Relaxed structures: amorphous SiO2/HfO2 with an oxide layer of 75% Mg and 25% U

Each slab has the added oxide between SiO2 below and HfO2 above. Learned potentials melted, quenched and relaxed it. DFT then relaxed only its middle, for up to 12 steps.

A slab (Hf24Mg6O108Si24U2), relaxed in r2SCAN:
164
Lattice="10.5 0 0 0 10.5 0 0 0 29" pbc="T T F"
O 2.996 5.014 5.184
O 5.246 6.572 5.525
O 5.366 3.873 5.585
Si 4.455 5.193 5.887
O 0.257 4.085 6.149
O 7.318 8.254 6.12
O 7.016 1.911 6.324
Si 1.819 4.564 6.252
O 10.146 8.079 6.473
Si 5.887 7.631 6.61
O 3.101 0.407 6.705
Si 5.922 2.995 6.845
O 2.465 3.141 6.773
O 1.563 6.036 6.915
O 4.772 8.794 6.862
Si 8.675 8.676 6.957
O 8.685 10.321 7.006
O 2.119 8.527 7.291
Si 8.118 1.306 7.358
Si 0.922 7.451 7.354
Si 3.418 9.474 7.438
Si 3.167 1.871 7.453
O 9.255 2.443 7.469
O 4.248 5.209 7.545
O 4.739 2.2 7.601
Si 10.026 3.853 7.602
O 6.521 4.073 7.936
O 9.201 5.213 8.002
O 6.17 6.789 7.983
O 8.483 7.932 8.383
Si 5.619 5.339 8.455
O 7.323 1.287 8.772
O 0.644 3.569 8.756
O 0.328 7.123 8.848
O 2.486 1.594 8.909
Si 9.276 6.598 8.901
O 3.622 9.763 9.041
Si 2.764 0.322 9.917
O 5.308 5.201 9.995
O 1.237 10.19 9.989
Si 7.545 0.604 10.206
O 6.646 9.761 10.236
O 9.125 0.271 10.347
O 8.535 6.345 10.31
Si 0.765 3.398 10.387
Si 0.124 0.334 10.941
O 2.183 3.999 10.928
O 5.246 7.683 10.995
O 0.586 1.922 11.12
O 10.107 4.252 11.136
O 3.469 0.702 11.271
Si 5.272 6.102 11.311
O 6.966 1.497 11.459
Si 6.249 8.852 11.496
Si 8.022 6.611 11.813
O 3.958 5.613 12.097
O 6.624 5.845 12.131
O 7.66 8.172 12.078
Si 2.839 4.449 12.325
O 0.291 10.005 12.309
O 2.891 8.153 12.448
Mg 4.802 0.875 12.586
O 7.968 3.651 12.575
Si 9.409 4.399 12.615
Si 7.746 2.063 12.823
O 9.132 6.008 12.806
O 5.764 9.665 12.793
O 9.123 1.352 13.06
O 3.521 3.161 13.062
O 1.891 5.205 13.396
Mg 0.353 2.008 13.629
O 10.278 3.813 13.807
Si 0.004 9.749 13.868
O 6.66 1.78 14.022
U 2.777 7.202 13.957
Mg 7.09 9.238 14.212
O 0.666 8.302 14.333
O 9.005 9.401 14.349
O 3.928 1.082 14.462
Si 3.407 2.642 14.622
O 0.646 0.438 14.734
O 4.477 6.265 14.805
O 1.893 2.733 15.158
Mg 0.77 4.821 15.189
O 3.333 8.846 15.182
O 7.498 7.752 15.492
O 4.536 3.291 15.56
O 9.626 5.881 15.686
Hf 9.503 7.774 15.663
O 2.004 6.65 15.752
O 6.095 9.83 15.838
Hf 6.575 2.2 16.022
O 6.872 4.125 16.106
Hf 4.218 10.408 16.066
Mg 1.136 1.246 16.431
Hf 5.047 5.184 16.355
Mg 8.027 5.554 16.854
Hf 2.192 8.398 16.897
O 8.038 1.422 17.005
O 0.226 8.595 17.119
O 2.45 10.423 17.062
O 0.8 4.475 17.162
Hf 6.675 8.38 17.24
O 5.126 1.287 17.377
O 6.195 6.474 17.374
O 3.578 5.032 17.636
O 4.309 8.484 17.641
O 8.586 7.588 17.787
O 10.486 1.747 17.915
O 8.663 4.386 18.331
O 7.085 9.958 18.617
Hf 8.833 0.835 18.823
U 0.196 3.816 18.788
O 5.902 4.241 18.793
O 1.882 7.825 18.882
Hf 10.174 7.866 19.035
Hf 5.547 0.765 19.28
O 2.025 3.41 19.323
Hf 3.936 4.24 19.393
Hf 3.742 7.887 19.537
O 7.207 1.897 19.56
Hf 7.468 3.826 19.791
O 9.783 9.666 19.768
O 10.2 6.044 19.886
O 4.597 2.406 20.023
O 9.534 2.611 20.03
O 4.438 6.121 20.038
O 4.605 9.617 20.023
O 3.242 0.82 21.646
O 8.493 0.82 21.635
O 3.243 4.298 21.645
O 8.494 4.297 21.637
O 3.255 7.808 21.641
O 8.506 7.808 21.632
O 0.523 0.81 21.842
O 5.771 0.81 21.841
O 0.523 4.303 21.842
O 5.772 4.303 21.841
O 0.534 7.807 21.832
O 5.782 7.808 21.829
Hf 4.655 2.557 22.132
Hf 9.906 2.556 22.125
Hf 4.667 6.056 22.123
Hf 9.919 6.055 22.119
Hf 4.666 9.558 22.125
Hf 9.919 9.557 22.117
Hf 1.997 0.808 23.233
Hf 7.25 0.809 23.224
Hf 1.998 4.303 23.232
Hf 7.25 4.303 23.225
Hf 2.004 7.805 23.226
Hf 7.256 7.806 23.217
O 3.293 2.559 23.614
O 8.543 2.558 23.605
O 0.86 6.059 23.649
O 3.301 6.056 23.596
O 6.111 6.061 23.645
O 8.551 6.055 23.587
O 0.859 9.553 23.648
O 3.3 9.559 23.597
O 6.112 9.554 23.647
O 8.552 9.56 23.586
O 0.849 2.556 23.655
O 6.101 2.558 23.654

A slab (Hf24Mg6O108Si24U2), relaxed in r2SCAN:
164
Lattice="10.5 0 0 0 10.5 0 0 0 29" pbc="T T F"
O 10.183 8.895 5.362
O 0.717 1.18 5.585
O 9.416 6.224 5.633
O 10.373 3.712 5.711
O 7.665 4.291 5.983
O 4.187 0.811 6.08
O 5.076 3.48 6.125
Si 9.2 7.764 6.128
Si 0.645 10.102 6.057
O 7.568 8.087 6.182
O 2.205 9.547 6.213
O 2.51 2.918 6.262
Si 9.216 4.729 6.287
Si 0.905 2.618 6.388
O 4.89 8.663 6.535
Si 3.995 2.358 6.654
Si 6.223 4.49 6.731
O 5.842 6.102 6.692
Si 3.746 9.859 6.753
Si 6.169 7.696 6.991
O 10.27 10.38 7.391
O 9.73 7.758 7.663
O 9.373 4.705 7.917
O 0.59 2.769 8.008
O 4.166 2.169 8.274
O 6.368 3.982 8.258
Si 9.988 9.17 8.404
O 3.679 10.112 8.374
O 6.127 0.39 8.556
O 6.428 7.874 8.614
Si 10.389 3.931 8.93
Si 4.596 0.791 9.037
O 0.977 9.071 9.024
O 8.571 9.499 9.081
Si 7.207 10.179 9.637
Si 6.32 4.507 9.833
O 0.78 4.965 9.77
O 9.574 2.985 9.954
Si 6.106 7.551 10.142
O 4.797 4.296 10.291
O 6.752 6.042 10.251
O 7.743 0.977 10.443
O 4.657 0.836 10.648
O 4.554 7.398 10.564
Si 1.065 9.409 10.616
O 6.633 9.02 10.699
Si 8.356 2.409 10.802
O 7.218 3.538 10.794
O 2.553 9.026 11.049
O 0.653 0.445 11.062
Si 1.398 5.007 11.274
O 2.539 3.869 11.368
O 10.468 8.47 11.368
O 2.194 6.431 11.491
Si 3.281 7.654 11.509
Si 4.11 4.025 11.733
Si 4.818 1.086 12.286
O 9.051 2.038 12.262
Si 10.447 1.077 12.401
O 4.695 2.702 12.441
O 0.301 4.8 12.446
O 4.488 5.188 12.789
Si 9.995 8.624 12.915
O 3.543 0.375 12.976
O 3.633 7.891 13.065
O 8.575 7.902 13.117
O 9.672 10.272 13.103
O 6.128 0.706 13.155
O 0.913 1.99 13.26
Mg 7.988 0.849 13.816
O 0.707 8.214 13.89
O 2.424 4.068 14.111
O 7.402 5.772 14.184
Mg 5.922 4.56 14.258
U 2.824 5.933 14.349
Hf 2.959 9.527 14.259
U 0.193 3.768 14.416
Si 7.871 7.239 14.453
O 0.895 5.789 15.02
O 9.514 1.757 15.061
O 6.616 8.125 15.08
O 6.486 2.852 15.168
O 1.363 10.214 15.235
O 4.514 5.574 15.31
Mg 5.565 1.038 15.382
O 2.886 7.658 15.44
O 9.083 4.16 15.526
O 8.941 7.787 15.638
O 4.205 10.076 15.634
O 7.466 0.417 15.765
O 1.044 3.046 16.027
Mg 5.092 7.365 16.115
Hf 0.61 8.267 16.112
Hf 0.52 1.09 16.425
Hf 8.04 2.604 16.375
Hf 7.631 9.142 16.619
O 9.953 9.821 16.986
O 5.387 1.087 17.435
O 2.314 1.075 17.542
O 5.765 8.827 17.501
O 2.151 8.869 17.473
O 5.452 6.218 17.634
O 0.183 7.075 17.583
O 9.522 1.664 17.797
O 2.192 5.66 17.832
Hf 3.921 10.107 17.794
O 7.326 3.093 18.234
Mg 4.03 5.034 18.223
O 9.622 4.967 18.361
Si 0.771 5.099 18.443
O 8.236 8.683 18.532
O 4.15 3.238 18.903
O 1.061 3.571 18.962
Hf 5.858 2.029 19.093
Hf 2.069 7.686 19.132
Hf 9.518 10.365 19.087
Mg 9.31 3.125 19.246
Hf 9.318 7.055 19.179
Hf 5.648 7.389 19.174
O 3.91 8.665 19.236
Hf 2.427 2.135 19.255
O 0.243 8.7 19.546
O 4.046 0.783 19.647
O 7.647 0.743 19.684
O 0.634 0.9 19.745
O 7.478 6.375 19.71
O 0.717 6.112 19.79
O 4.042 6.226 19.768
O 2.32 2.148 21.344
O 5.819 2.146 21.344
O 9.326 2.151 21.346
O 2.318 7.398 21.342
O 5.823 7.395 21.34
O 9.33 7.4 21.343
O 2.317 4.871 21.541
O 5.819 4.868 21.537
O 9.32 4.871 21.537
O 2.321 10.121 21.544
O 5.82 10.118 21.538
O 9.322 10.121 21.542
Hf 0.571 0.736 21.83
Hf 4.069 0.734 21.829
Hf 7.569 0.733 21.829
Hf 0.569 5.988 21.826
Hf 4.067 5.983 21.823
Hf 7.568 5.983 21.825
Hf 2.316 3.398 22.929
Hf 5.817 3.397 22.929
Hf 9.319 3.4 22.93
Hf 2.32 8.647 22.929
Hf 5.82 8.645 22.927
Hf 9.323 8.649 22.931
O 0.57 2.106 23.302
O 4.068 2.101 23.302
O 7.565 2.102 23.3
O 4.071 7.349 23.296
O 0.57 7.354 23.303
O 7.571 7.351 23.296
O 0.566 4.548 23.356
O 4.068 4.543 23.35
O 7.568 4.544 23.352
O 0.572 9.797 23.359
O 4.072 9.791 23.354
O 7.568 9.793 23.355

A slab (Hf24Mg6O108Si24U2), relaxed in r2SCAN:
164
Lattice="10.5 0 0 0 10.5 0 0 0 29" pbc="T T F"
O 1.71 0.561 5.387
O 2.025 3.406 5.514
O 8.828 3.955 5.825
O 2.77 6.049 5.776
O 9.518 6.581 5.766
O 4.935 7.755 5.889
O 2.35 8.626 5.894
O 10.242 9.147 5.86
Si 1.447 2 6.107
O 10.325 1.927 6.23
Si 1.227 9.735 6.23
O 7.623 1.511 6.335
Si 3.375 7.465 6.345
O 7.717 8.217 6.441
Si 2.111 4.739 6.49
Si 9.323 7.994 6.549
Si 8.882 2.516 6.602
Si 9.522 5.212 6.609
Si 6.15 8.318 6.861
O 0.576 4.932 6.989
O 5.924 9.937 6.953
Si 6.875 0.625 7.501
O 2.175 1.933 7.565
O 3.033 4.495 7.786
O 1.116 10.161 7.819
O 8.635 5.38 7.976
O 3.365 7.484 7.97
O 9.944 7.774 8.055
O 8.842 2.826 8.2
O 5.944 7.46 8.241
O 8.086 10.448 8.346
O 5.98 1.523 8.493
Si 1.67 0.915 8.717
Si 8.258 4.146 8.952
Si 4.543 7.228 9.059
O 6.67 3.954 9.175
O 0.18 1.289 9.277
Si 3.438 4.376 9.302
Si 9.24 0.484 9.503
O 4.276 3.058 9.528
Si 5.835 2.645 9.693
O 4.26 5.736 9.736
Si 9.575 7.96 9.659
O 2.691 0.486 9.852
O 8.141 7.276 10.05
O 9.629 9.531 10.087
O 9.065 4.129 10.343
O 2.143 4.172 10.272
O 4.466 8.218 10.309
O 8.727 1.44 10.733
O 0.121 7.339 10.754
O 6.194 2.499 11.211
Si 3.084 0.499 11.436
Si 9.232 2.878 11.377
Si 7.429 7.274 11.538
Si 1.908 3.307 11.614
O 6.656 8.712 11.625
Si 5.07 8.948 11.65
O 4.607 10.495 11.564
O 0.398 2.639 11.655
O 2.905 2.057 11.867
O 6.453 6.017 11.873
O 2.533 6.865 11.94
Si 10.237 7.042 12.315
Mg 6.727 3.95 12.394
O 2.087 10.189 12.42
O 10.449 5.498 12.617
U 3.965 5.92 12.623
O 8.668 7.386 12.586
O 8.556 3.269 12.748
Mg 0.558 0.822 12.948
O 2.243 4.233 12.881
O 4.434 8.26 12.956
O 4.933 4.225 13.39
O 0.474 8.005 13.479
Mg 2.531 8.426 13.573
O 0.31 2.32 14.225
U 0.405 4.27 14.314
O 3.431 6.349 14.352
O 10.234 10.346 14.372
Si 0.098 8.877 14.879
Hf 4.262 3.252 15.131
O 0.718 5.928 15.132
O 5.597 1.705 15.204
O 9.093 4.513 15.36
O 2.234 3.712 15.553
O 1.605 8.935 15.568
Mg 9.902 1.293 15.707
O 7.721 10.248 15.706
O 9.508 8.298 15.938
Si 6.918 1.134 15.964
O 5.294 4.492 16.043
Mg 9.339 6.341 16.027
O 8.146 2.2 16.101
O 0.043 2.684 17.117
O 7.755 5.851 17.214
Hf 8.661 3.867 17.292
O 10.414 0.024 17.382
O 3.402 0.268 17.426
O 3.655 2.842 17.382
O 6.468 0.735 17.518
Hf 1.693 3.964 17.534
O 10.424 5.257 17.542
Hf 8.42 9.503 17.545
O 3.208 5.407 17.636
Hf 1.95 9.454 17.6
Mg 5.126 9.685 17.92
O 6.821 3.484 17.994
Hf 4.982 4.258 17.988
O 3.704 8.34 17.994
O 6.695 8.507 18.01
O 1.389 7.814 18.683
O 9.047 7.891 18.659
Hf 10.44 1.44 18.928
Hf 7.226 6.758 18.865
Hf 3.464 1.51 19.04
Hf 3.201 6.768 19.039
O 1.678 2.648 19.075
O 8.83 2.65 19.069
Hf 10.411 6.489 19.131
Hf 6.86 1.811 19.186
O 8.569 0.148 19.328
O 5.252 5.89 19.29
O 1.685 0.1 19.434
O 5.023 2.829 19.522
O 5.138 0.242 19.597
O 1.641 5.391 19.581
O 8.667 5.446 19.607
O 3.41 1.355 21.181
O 6.91 1.362 21.186
O 10.404 1.359 21.175
O 3.419 6.604 21.176
O 6.925 6.61 21.18
O 10.409 6.605 21.171
O 3.415 4.076 21.377
O 6.914 4.083 21.383
O 10.414 4.077 21.373
O 3.417 9.328 21.368
O 6.915 9.332 21.376
O 10.412 9.331 21.365
Hf 1.664 5.19 21.658
Hf 5.165 5.195 21.666
Hf 8.667 5.198 21.662
Hf 1.663 10.444 21.654
Hf 5.165 10.447 21.667
Hf 8.663 10.451 21.66
Hf 3.411 2.605 22.769
Hf 6.912 2.612 22.773
Hf 10.41 2.606 22.765
Hf 3.416 7.857 22.759
Hf 6.92 7.86 22.765
Hf 10.415 7.859 22.755
O 1.655 1.31 23.13
O 5.158 1.313 23.143
O 8.663 1.317 23.138
O 1.664 6.562 23.125
O 5.17 6.563 23.135
O 8.675 6.566 23.137
O 1.662 3.753 23.192
O 5.159 3.756 23.197
O 8.664 3.76 23.194
O 1.666 9.004 23.18
O 5.165 9.004 23.189
O 8.668 9.01 23.187

A slab (Hf24Mg6O108Si24U2), relaxed in r2SCAN:
164
Lattice="10.5 0 0 0 10.5 0 0 0 29" pbc="T T F"
O 8.546 9.016 5.307
O 9.991 1.163 5.504
O 8.214 6.169 5.537
O 1.482 3.083 5.932
O 9.409 3.753 5.949
O 6.736 4.058 6.133
Si 7.879 7.685 6.07
Si 9.007 10.452 6.059
O 2.165 5.665 6.216
O 6.249 7.796 6.226
O 7.59 0.715 6.275
Si 10.462 2.546 6.293
Si 8.198 4.75 6.38
O 3.49 7.952 6.519
O 4.088 3.887 6.553
Si 2.477 4.132 6.7
O 5.176 10.099 6.742
Si 4.969 8.501 6.964
Si 2.273 7.023 7.114
Si 5.566 3.624 7.181
O 0.841 7.789 7.163
Si 6.334 0.602 7.294
O 9.816 9.944 7.383
O 5.664 2.043 7.494
O 8.616 7.689 7.508
O 10.492 2.224 7.876
Si 10.016 8.405 7.884
O 8.33 4.993 7.996
O 2.137 4.033 8.285
O 5.89 4.426 8.58
O 2.608 6.528 8.639
O 4.992 8.235 8.553
O 6.987 0.029 8.659
Si 7.31 4.896 9.26
Si 0.519 2.652 9.406
Si 2.105 5.107 9.46
O 10.236 8.238 9.466
O 1.745 1.563 9.668
O 0.717 4.262 9.998
O 6.973 6.296 10.016
Si 4.667 8.856 10.046
O 3.232 9.679 10.029
Si 7.144 0.098 10.249
O 9.833 2.137 10.423
O 7.939 3.96 10.403
O 3.24 4.913 10.53
Si 2.125 0.27 10.605
O 8.539 9.899 10.604
O 5.769 9.885 10.733
Si 9.909 9.076 10.814
O 7.225 1.565 10.895
O 4.852 7.59 11.043
O 0.73 10.018 11.004
Si 8.447 2.63 11.159
Si 6.115 6.588 11.376
O 5.418 5.232 11.907
O 2.724 0.895 11.954
Si 3.863 4.81 12.012
O 9.569 8.092 12.039
O 3.787 3.286 12.524
O 7.127 7.154 12.498
O 8.823 2.662 12.719
O 2.982 5.834 12.877
Mg 10.469 1.499 13.127
Si 3.049 1.981 13.127
Si 8.347 8.003 13.171
O 1.604 2.412 13.748
O 7.675 9.382 13.72
O 10.26 10.157 13.691
Mg 6.026 0.007 14.025
O 4.028 1.195 14.135
O 9.163 7.375 14.422
O 6.337 3.957 14.472
Si 2.73 6.166 14.454
Mg 0.425 8.448 14.543
O 2.176 7.664 14.689
O 7.328 1.165 14.831
Hf 8.004 3.049 14.861
O 9.576 4.421 15.043
O 1.843 4.972 15.042
O 9.888 1.823 15.12
Hf 8.998 0.008 15.152
O 4.188 6.221 15.18
Hf 0.741 3.423 15.479
O 5.085 9.729 15.485
Mg 8.665 6.023 15.736
Mg 3.984 8.177 15.862
Hf 5.222 4.604 16.004
Hf 3.961 0.777 16.186
O 6.728 5.974 16.18
O 10.263 9.39 16.245
O 5.067 2.509 16.367
O 2.196 1.927 16.644
O 7.972 3.138 16.919
O 2.818 9.566 16.947
O 3.59 4.635 17.395
O 0.496 3.513 17.546
O 7.82 0.47 17.623
O 5.173 7.812 17.584
O 8.881 5.695 17.721
Hf 0.978 9.406 17.845
O 5.101 0.529 17.901
Hf 6.408 2.263 17.951
O 7.859 7.999 18.003
Si 1.402 2.232 18.073
O 5.999 4.358 18.07
Hf 6.643 6.329 18.142
O 0.62 7.513 18.121
O 0.419 0.92 18.239
Hf 6.454 9.486 18.201
U 9.242 4.161 19.051
Hf 4.1 4.28 19.209
O 2.403 2.461 19.34
Hf 9.456 7.402 19.255
U 3.647 7.72 19.284
Hf 9.044 0.684 19.353
O 9.974 9.392 19.394
O 5.009 2.529 19.47
Mg 4.014 0.829 19.58
O 7.681 2.405 19.626
O 5.048 6.187 19.556
O 2.572 6.103 19.715
O 4.904 9.205 19.653
O 2.326 9.354 19.679
O 10.119 2.621 19.804
O 10.356 5.58 19.795
O 7.758 5.982 19.836
O 7.437 9.832 19.86
O 3.529 0.732 21.43
O 8.781 0.734 21.438
O 3.528 4.236 21.431
O 8.778 4.237 21.438
O 3.53 7.734 21.43
O 8.781 7.733 21.437
O 1.002 0.739 21.629
O 6.254 0.741 21.629
O 1 4.239 21.626
O 6.253 4.24 21.63
O 1.003 7.738 21.628
O 6.254 7.74 21.631
Hf 2.116 2.49 21.914
Hf 7.368 2.49 21.921
Hf 2.117 5.989 21.914
Hf 7.368 5.989 21.923
Hf 2.118 9.489 21.915
Hf 7.369 9.49 21.922
Hf 4.781 0.738 23.015
Hf 10.034 0.738 23.021
Hf 4.781 4.238 23.015
Hf 10.034 4.238 23.02
Hf 4.781 7.739 23.016
Hf 10.033 7.738 23.02
O 0.679 2.49 23.442
O 3.486 2.487 23.385
O 5.927 2.489 23.443
O 8.738 2.49 23.394
O 0.681 5.988 23.441
O 3.488 5.99 23.386
O 5.928 5.988 23.443
O 8.739 5.99 23.396
O 0.68 9.49 23.441
O 3.488 9.486 23.387
O 5.928 9.491 23.442
O 8.74 9.486 23.395

A slab (Hf24Mg6O108Si24U2), relaxed in r2SCAN:
164
Lattice="10.5 0 0 0 10.5 0 0 0 29" pbc="T T F"
O 1.194 2.421 5.319
O 9.444 0.815 5.678
O 3.773 2.955 5.744
O 1.853 4.984 5.701
O 1.628 7.661 5.796
Si 2.246 3.444 6.036
O 3.962 6.274 6.023
O 5.391 8.342 5.952
O 7.312 9.922 5.977
O 5.031 0.62 6.093
Si 0.433 1.247 6.14
O 1.341 10.381 6.097
O 9.752 8.802 6.267
Si 2.404 6.354 6.391
O 6.418 5.698 6.524
Si 0.856 8.887 6.535
Si 8.786 10.09 6.53
Si 5.823 9.786 6.566
Si 4.861 2.137 6.651
O 6.269 3.005 6.663
Si 5.295 6.881 6.666
Si 6.443 4.4 7.516
O 0.125 1.775 7.644
O 2.088 3.343 7.635
O 2.34 6.485 8.02
O 1.108 8.76 8.132
O 8.699 10.322 8.145
O 4.353 1.982 8.202
O 5.719 9.681 8.195
O 5.27 7.155 8.268
O 5.158 4.375 8.511
O 7.704 4.504 8.547
Si 0.986 2.712 8.624
Si 1.553 7.498 9.034
Si 5.941 8.342 9.124
O 0.121 3.906 9.271
Si 4.777 3.06 9.409
O 0.069 6.915 9.422
O 7.551 8.238 9.355
Si 8.332 9.675 9.535
Si 8.969 4.091 9.595
O 1.573 1.684 9.731
O 3.519 3.13 10.418
O 2.351 7.809 10.38
O 5.056 8.624 10.432
O 9.696 9.65 10.392
O 7.335 0.031 10.496
O 5.995 2.819 10.477
O 8.511 2.823 10.5
O 8.995 5.287 10.674
O 3.752 0.511 10.941
Si 2.709 1.784 10.885
Si 10.022 6.479 10.871
Si 7.239 2.919 11.534
Si 4.417 9.634 11.539
O 9.127 7.539 11.737
O 0.881 6.335 11.754
Si 9.71 9.029 11.874
Si 1.952 7.81 11.997
Si 7.163 0.036 12.1
O 1.98 1.996 12.287
O 0.759 8.992 12.297
O 3.272 8.859 12.365
O 7.185 1.581 12.539
O 5.742 9.913 12.488
O 7.327 3.959 12.754
O 8.553 9.834 12.811
O 0.073 3.685 13.275
O 2.165 7.159 13.533
Si 1.398 2.813 13.572
Mg 1.031 5.506 13.561
O 2.492 4.111 13.799
Mg 8.89 4.44 14.044
O 3.777 0.319 14.274
Mg 6.583 2.772 14.387
O 10.025 5.948 14.708
O 1.38 1.867 14.834
O 4.561 5.654 14.751
U 2.283 8.939 14.806
O 4.643 2.999 14.873
Si 3.702 4.305 14.909
O 0.277 8.899 14.947
Mg 8.932 9.676 14.921
O 4.083 8.41 15.182
O 6.384 1.052 15.397
O 7.807 3.793 15.581
O 8.351 8.158 15.929
U 4.285 0.983 15.957
O 9.091 0.643 16.134
O 2.948 4.582 16.338
Hf 9.984 7.107 16.258
O 2.082 7.431 16.335
O 2.286 10.316 16.322
Mg 0.537 1.137 16.382
Hf 4.177 6.673 16.446
Hf 7.416 0.648 17.277
Hf 7.422 4.271 17.436
O 8.547 6.035 17.431
O 5.394 7.849 17.429
O 5.363 10.42 17.357
O 5.665 5.301 17.515
O 3.83 2.024 17.599
Mg 7.359 7.641 17.604
O 0.846 2.583 17.745
O 0.596 5.86 17.785
O 0.042 8.78 17.812
O 6.553 2.43 17.853
Hf 1.962 4.258 18.125
O 3.205 6.306 18.375
Hf 1.849 7.949 18.392
O 7.493 9.427 18.416
O 8.751 0.991 18.824
O 8.831 3.94 18.931
O 3.278 9.13 18.929
Hf 5.22 9.211 19.108
Hf 5.025 2.394 19.276
O 3.555 3.93 19.327
Hf 10.152 2.278 19.388
Hf 4.845 5.652 19.406
Hf 9.752 5.821 19.364
Hf 9.421 9.442 19.381
O 8.753 7.516 19.557
O 0.487 0.453 19.866
O 5.729 0.579 19.86
O 0.759 4.125 19.856
O 6.068 4.057 19.857
O 0.845 7.332 19.935
O 5.831 7.396 19.884
O 4.743 2.26 21.504
O 9.994 2.261 21.502
O 4.742 5.762 21.503
O 9.992 5.763 21.501
O 4.742 9.26 21.501
O 9.993 9.263 21.5
O 2.021 2.254 21.698
O 7.271 2.255 21.699
O 2.021 5.752 21.698
O 7.271 5.753 21.7
O 2.021 9.254 21.698
O 7.271 9.254 21.697
Hf 0.907 0.504 21.987
Hf 6.158 0.503 21.986
Hf 0.908 4.004 21.986
Hf 6.158 4.005 21.987
Hf 0.909 7.504 21.984
Hf 6.158 7.504 21.986
Hf 3.494 2.253 23.088
Hf 8.745 2.254 23.088
Hf 3.493 5.753 23.087
Hf 8.745 5.754 23.086
Hf 3.494 9.252 23.086
Hf 8.744 9.254 23.087
O 2.349 0.503 23.512
O 4.789 0.505 23.458
O 7.599 0.504 23.511
O 10.04 0.509 23.46
O 2.348 4.002 23.513
O 4.789 4.008 23.459
O 7.599 4.004 23.515
O 10.04 4.009 23.456
O 2.349 7.502 23.51
O 4.789 7.508 23.459
O 7.599 7.504 23.512
O 10.04 7.509 23.457

A slab (Hf24Mg6O108Si24U2), relaxed in r2SCAN:
164
Lattice="10.5 0 0 0 10.5 0 0 0 29" pbc="T T F"
O 4.05 3.231 5.382
O 6.595 4.036 5.455
O 1.349 4.02 5.634
O 7.47 6.649 5.645
O 6.12 1.372 5.791
O 5.039 7.69 5.8
O 3.249 5.728 5.865
Si 5.555 2.891 5.967
O 6.96 9.418 6.002
Si 2.902 4.169 6.114
O 9.084 4.483 6.053
Si 7.578 5.099 6.219
Si 6.583 7.89 6.281
O 8.576 0.774 6.473
Si 0.034 3.964 6.619
Si 3.808 7.034 6.629
Si 7.029 0.372 6.728
O 2.605 8.134 6.739
O 0.008 2.388 7.007
O 0.534 10.145 6.971
Si 9.966 0.881 7.283
O 5.448 2.96 7.573
Si 1.488 8.949 7.624
O 2.979 3.756 7.706
O 0.316 5.029 7.81
O 6.995 5.216 7.754
O 6.71 7.757 7.906
O 4.504 6.445 8.003
O 0.514 7.755 8.18
O 6.599 0.377 8.352
Si 4.164 3.02 8.53
Si 6.077 6.374 8.473
O 2.411 9.719 8.71
O 9.461 0.794 8.813
Si 0.559 6.25 8.821
O 3.743 1.508 8.938
Si 7.889 0.548 9.454
O 2.024 6.09 9.5
Si 2.951 0.356 9.732
O 4.706 3.788 9.847
O 9.883 6.219 9.93
O 5.975 6.161 10.084
O 7.625 1.792 10.443
O 8.041 9.834 10.511
O 1.76 1.051 10.557
O 3.971 10.205 10.813
Si 5.092 4.976 10.88
Si 2.451 6.372 11.04
O 3.094 7.851 11.148
O 3.675 5.436 11.486
Mg 7.482 8.326 11.547
Si 10.001 6.308 11.556
O 0.217 2.77 11.722
Si 4.086 8.925 11.79
Mg 8.723 0.841 11.905
Mg 6.708 2.66 11.876
O 1.097 6.174 11.886
Si 1.077 1.406 11.973
O 6.034 4.434 12.046
O 9.272 7.658 12.054
O 9.249 5.004 12.156
O 5.651 8.733 12.155
O 0.037 0.241 12.388
O 5.763 1.135 12.842
Si 9.726 3.57 12.754
O 8.394 2.661 12.911
O 2.208 1.714 13.116
Mg 10.143 8.972 13.253
O 3.533 9.234 13.331
O 8.069 10.294 13.505
O 1.165 7.97 13.789
O 7.298 6.662 13.876
O 0.008 3.835 14.139
U 5.677 10.315 14.114
U 6.614 5.056 14.337
O 4.688 6.078 14.406
Si 2.288 8.847 14.403
Si 2.468 1.196 14.629
O 6.024 3.405 14.693
O 1.662 10.298 14.769
O 4.046 0.864 14.909
Si 8.553 0.304 14.992
O 5.597 8.777 15.173
O 9.504 9.442 15.304
O 9.489 1.524 15.416
O 7.157 0.513 15.782
O 1.917 2.096 15.841
O 2.914 8.318 15.828
O 8.433 4.638 15.918
Hf 9.997 3.351 15.967
Hf 4.6 7.051 16.062
O 6.051 5.626 16.523
Si 10.131 9.27 16.79
O 0.255 7.816 17.149
O 0.79 10.266 17.409
O 0.808 3.489 17.587
O 5.491 7.908 17.715
O 8.909 9.85 17.749
Mg 7.432 1.526 17.753
Hf 2.251 1.754 17.814
O 8.817 3.065 17.779
Hf 7.436 4.832 17.816
O 3.205 6.687 17.751
O 3.408 3.374 17.928
Hf 2.175 8.597 17.943
O 3.255 10.374 17.899
O 8.238 6.871 18.083
O 6.307 3.068 18.208
Mg 2.229 4.962 18.259
O 6.354 0.066 18.471
Hf 7.214 8.67 18.495
O 0.601 5.349 19.249
O 5.933 5.329 19.235
Hf 10.058 3.39 19.319
Hf 9.901 6.912 19.307
O 0.886 1.593 19.351
Hf 4.778 3.522 19.365
Hf 4.69 6.864 19.396
Hf 4.67 10.22 19.409
O 0.742 8.593 19.474
Hf 10.129 10.441 19.453
O 8.664 4.932 19.75
O 3.366 8.557 19.733
O 8.808 1.48 19.822
O 3.849 1.593 19.785
O 3.468 5.126 19.889
O 8.711 8.671 19.93
O 5.95 8.494 20.018
O 4.639 3.327 21.505
O 9.888 3.328 21.499
O 4.636 6.825 21.498
O 9.886 6.826 21.493
O 4.641 10.33 21.504
O 9.89 10.331 21.497
O 2.109 3.328 21.699
O 7.358 3.325 21.697
O 2.105 6.828 21.688
O 7.356 6.827 21.687
O 2.111 10.33 21.698
O 7.358 10.326 21.695
Hf 3.225 1.579 21.989
Hf 8.474 1.577 21.982
Hf 3.222 5.079 21.982
Hf 8.472 5.077 21.976
Hf 3.222 8.577 21.98
Hf 8.472 8.576 21.974
Hf 0.633 3.327 23.087
Hf 5.886 3.326 23.09
Hf 0.633 6.827 23.079
Hf 5.886 6.825 23.082
Hf 0.636 10.326 23.085
Hf 5.887 10.324 23.089
O 9.838 8.578 23.45
O 1.779 1.578 23.512
O 4.588 1.58 23.468
O 7.031 1.574 23.508
O 9.837 1.579 23.459
O 1.778 5.08 23.506
O 4.587 5.08 23.46
O 7.03 5.078 23.504
O 9.835 5.082 23.455
O 1.78 8.574 23.504
O 4.588 8.575 23.454
O 7.032 8.573 23.504
